Relaxed point defects in Zr8C3N2 (C2/m)

Each is one defect in a periodic cell, named by the atoms that it adds and removes. Nearby atoms may have rearranged, and its site needn't be the most stable one. Unless it was free, the lattice is the bulk crystal's, which may come from another functional.

One interstitial N atom (C15N11Zr40), relaxed in r2SCAN with the lattice free:
66
Lattice="-7.641 -3.2992 5.3893 9.4633 -0.0025 5.4064 -5.7027 9.8964 -0.0086" pbc="T T T"
Zr -1.878 -0.018 1.391
Zr 0.875 1.647 1.365
Zr -1.857 3.296 1.402
Zr -4.777 4.886 1.406
Zr -1.882 6.612 1.39
Zr -4.783 8.306 1.419
N -3.82 0 2.697
N 1.885 0.002 2.694
C -0.969 1.656 2.685
N -3.823 3.297 2.682
N 1.873 3.298 2.701
C -0.965 4.94 2.683
C -6.669 4.953 2.685
N -3.82 6.596 2.677
C -6.675 8.24 2.685
C -0.968 8.256 2.691
Zr 5.706 0.005 3.932
Zr -0.002 3.299 3.936
Zr -2.853 4.997 3.948
Zr -5.698 6.602 3.911
Zr -2.865 -1.59 3.972
Zr -5.785 0 3.976
Zr -0.06 0 3.993
Zr -2.863 1.596 3.953
Zr 2.84 1.697 3.964
Zr -5.764 3.314 3.988
Zr -8.562 4.887 3.951
Zr 2.843 4.898 3.963
Zr -0.062 6.6 3.992
Zr -2.852 8.194 3.969
N -7.642 -0.001 5.384
C -1.93 0.005 5.39
C -7.641 3.318 5.382
C 3.752 3.289 5.395
C -1.941 6.595 5.388
C 3.76 9.873 5.394
Zr -1.021 -1.605 6.822
Zr -3.798 -0.003 6.787
Zr 1.823 -0.005 6.849
Zr -6.767 1.649 6.754
Zr -1.019 1.597 6.821
Zr 4.684 1.698 6.832
Zr 1.882 3.293 6.791
Zr -6.73 4.885 6.811
Zr -1.03 4.996 6.807
Zr -3.82 6.59 6.785
Zr -1.028 8.193 6.828
Zr -3.885 3.288 6.853
Zr -9.587 6.607 6.852
Zr 1.817 6.588 6.866
C -2.909 -1.656 8.09
C 2.786 -1.646 8.102
N -0.052 -0.004 8.084
C 2.791 1.638 8.1
C -2.911 1.651 8.084
N -5.758 3.297 8.087
N -0.064 3.291 8.091
C -2.913 4.935 8.085
N -5.765 6.594 8.079
N -0.061 6.594 8.099
Zr -1.935 3.284 9.314
Zr 0.948 -1.654 9.42
Zr -2.022 -0.002 9.387
Zr 0.946 1.647 9.42
Zr -4.793 5.006 9.355
Zr -2 6.578 9.386
